Relaxed structures: TeO2 on HfSe3

In the stack, the two sheets are strained by up to about 3% to share a cell.

The stack (Hf18O48Se54Te24), relaxed in r2SCAN+rVV10:
144
Lattice="11.3003 0 0 -0.1446 15.7115 0 0 0 27.3082" pbc="T T F"
Se 2.463 0.129 6.981
Se 10.952 1.096 6.984
Se 8.724 1.874 6.981
Se 5.916 2.843 6.983
Se 3.687 3.62 6.984
Se 0.876 4.589 6.981
Se 9.948 5.366 6.982
Se 7.137 6.333 6.984
Se 4.909 7.111 6.981
Se 2.101 8.08 6.982
Se 11.172 8.857 6.984
Se 8.362 9.826 6.982
Se 6.133 10.604 6.982
Se 3.322 11.57 6.983
Se 1.094 12.348 6.981
Se 9.586 13.317 6.983
Se 7.357 14.094 6.984
Se 4.547 15.063 6.981
Hf 4.189 1.485 8.599
Hf 10.45 3.232 8.6
Hf 5.412 4.977 8.601
Hf 0.374 6.723 8.6
Hf 6.635 8.468 8.599
Hf 1.598 10.214 8.6
Hf 7.859 11.96 8.599
Hf 2.82 13.706 8.599
Hf 9.082 15.451 8.6
Se 6.709 0.615 9.585
Se 1.669 2.356 9.583
Se 7.931 4.103 9.593
Se 2.893 5.852 9.583
Se 9.152 7.594 9.586
Se 4.117 9.341 9.591
Se 10.382 11.087 9.582
Se 5.337 12.832 9.584
Se 0.3 14.579 9.59
Se 9.838 1.486 10.574
Se 4.802 3.23 10.572
Se 11.061 4.978 10.572
Se 6.025 6.724 10.574
Se 0.987 8.468 10.572
Se 7.246 10.214 10.571
Se 2.209 11.96 10.575
Se 8.472 13.706 10.571
Se 3.43 15.451 10.572
Hf 1.056 0.617 11.559
Hf 7.319 2.354 11.566
Hf 2.28 4.105 11.552
Hf 8.545 5.85 11.563
Hf 3.506 7.592 11.563
Hf 9.77 9.34 11.552
Hf 4.726 11.089 11.562
Hf 10.993 12.829 11.558
Hf 5.949 14.579 11.555
Se 9.261 11.475 13.142
Se 6.461 12.443 13.146
Se 7.813 0.222 13.189
Se 5.583 0.999 13.163
Se 2.782 1.975 13.168
Se 0.553 2.755 13.16
Se 9.049 3.713 13.194
Se 6.82 4.492 13.195
Se 4.008 5.452 13.165
Se 1.785 6.237 13.18
Se 10.273 7.209 13.167
Se 8.042 7.982 13.177
Se 5.232 8.951 13.191
Se 3.002 9.73 13.186
Se 0.191 10.694 13.182
Se 4.233 13.225 13.193
Se 1.415 14.193 13.183
Se 10.482 14.965 13.184
O 9.185 1.204 16.346
O 0.707 1.752 16.348
O 6.302 6.995 16.335
O 3.431 11.668 16.35
O 0.602 12.238 16.343
O 3.533 1.19 16.364
O 6.354 1.764 16.351
O 3.481 6.442 16.354
O 9.126 6.43 16.353
O 0.647 7.005 16.357
O 9.081 11.671 16.372
O 6.25 12.238 16.368
Te 5.252 0.293 16.893
Te 10.898 0.293 16.898
Te 2.42 2.658 16.885
Te 8.069 2.663 16.883
Te 5.202 5.532 16.891
Te 10.85 5.532 16.892
Te 2.366 7.901 16.886
Te 8.015 7.895 16.885
Te 5.149 10.766 16.9
Te 10.805 10.769 16.898
Te 2.321 13.133 16.882
Te 7.97 13.138 16.89
O 4.066 3.512 17.97
O 9.719 3.516 17.969
O 1.219 4.681 17.956
O 6.87 4.682 17.958
O 9.67 8.749 17.972
O 4.018 8.753 17.969
O 1.173 9.92 17.96
O 6.82 9.918 17.962
O 3.972 13.988 17.97
O 9.618 13.988 17.971
O 1.124 15.155 17.962
O 6.777 15.155 17.958
O 5.006 0.891 18.677
O 10.652 0.894 18.681
O 2.155 2.065 18.668
O 7.812 2.063 18.666
O 4.955 6.131 18.675
O 10.602 6.126 18.676
O 2.109 7.302 18.668
O 7.757 7.298 18.668
O 4.901 11.364 18.683
O 10.561 11.368 18.682
O 2.061 12.536 18.665
O 7.709 12.542 18.672
Te 1.021 0.043 19.744
Te 6.671 0.043 19.742
Te 0.971 5.28 19.74
Te 6.622 5.281 19.741
Te 0.925 10.519 19.744
Te 6.574 10.517 19.744
Te 3.806 2.92 19.754
Te 9.456 2.92 19.753
Te 3.758 8.157 19.753
Te 9.409 8.158 19.754
Te 3.71 13.394 19.753
Te 9.359 13.394 19.756
O 5.52 3.816 20.292
O 11.171 3.816 20.293
O 2.692 4.379 20.284
O 8.341 4.379 20.284
O 5.472 9.053 20.293
O 11.123 9.054 20.294
O 2.644 9.616 20.285
O 8.294 9.616 20.285
O 5.424 14.291 20.293
O 11.074 14.29 20.293
O 2.596 14.853 20.286
O 8.246 14.854 20.286
